Relaxed crystal structures

ErCd2 (P6/mmm), relaxed in r2SCAN:
{"group": "P6/mmm", "cell": {"a": 4.88, "c": 3.424}, "sites": [["Er", "1a", 0, 0, 0], ["Cd", "2d", "1/3", "2/3", 0.5]]}

U2Ti (P6/mmm), relaxed in r2SCAN:
{"group": "P6/mmm", "cell": {"a": 4.749, "c": 2.784}, "sites": [["Ti", "1a", 0, 0, 0], ["U", "2d", "1/3", "2/3", 0.5]]}

Li2Hg (P6/mmm), relaxed in r2SCAN:
{"group": "P6/mmm", "cell": {"a": 4.511, "c": 2.91}, "sites": [["Hg", "1a", 0, 0, 0], ["Li", "2d", "1/3", "2/3", 0.5]]}

KHg2 (P6/mmm), relaxed in r2SCAN:
{"group": "P6/mmm", "cell": {"a": 5.341, "c": 3.77}, "sites": [["K", "1a", 0, 0, 0], ["Hg", "2d", "1/3", "2/3", 0.5]]}

Li2Ga (P6/mmm), relaxed in r2SCAN:
{"group": "P6/mmm", "cell": {"a": 4.467, "c": 2.603}, "sites": [["Ga", "1a", 0, 0, 0], ["Li", "2d", "1/3", "2/3", 0.5]]}

Li2In (P6/mmm), relaxed in r2SCAN:
{"group": "P6/mmm", "cell": {"a": 4.703, "c": 2.885}, "sites": [["In", "1a", 0, 0, 0], ["Li", "2d", "1/3", "2/3", 0.5]]}

ScZn2 (P6/mmm), relaxed in r2SCAN:
{"group": "P6/mmm", "cell": {"a": 4.304, "c": 3.197}, "sites": [["Sc", "1a", 0, 0, 0], ["Zn", "2d", "1/3", "2/3", 0.5]]}

Li2In (P-3m1), relaxed in r2SCAN:
{"group": "P-3m1", "cell": {"a": 4.73, "c": 5.826}, "sites": [["In", "2d", "1/3", "2/3", 0.117], ["Li", "2c", 0, 0, 0.2345], ["Li", "2d", "1/3", "2/3", 0.6136]]}
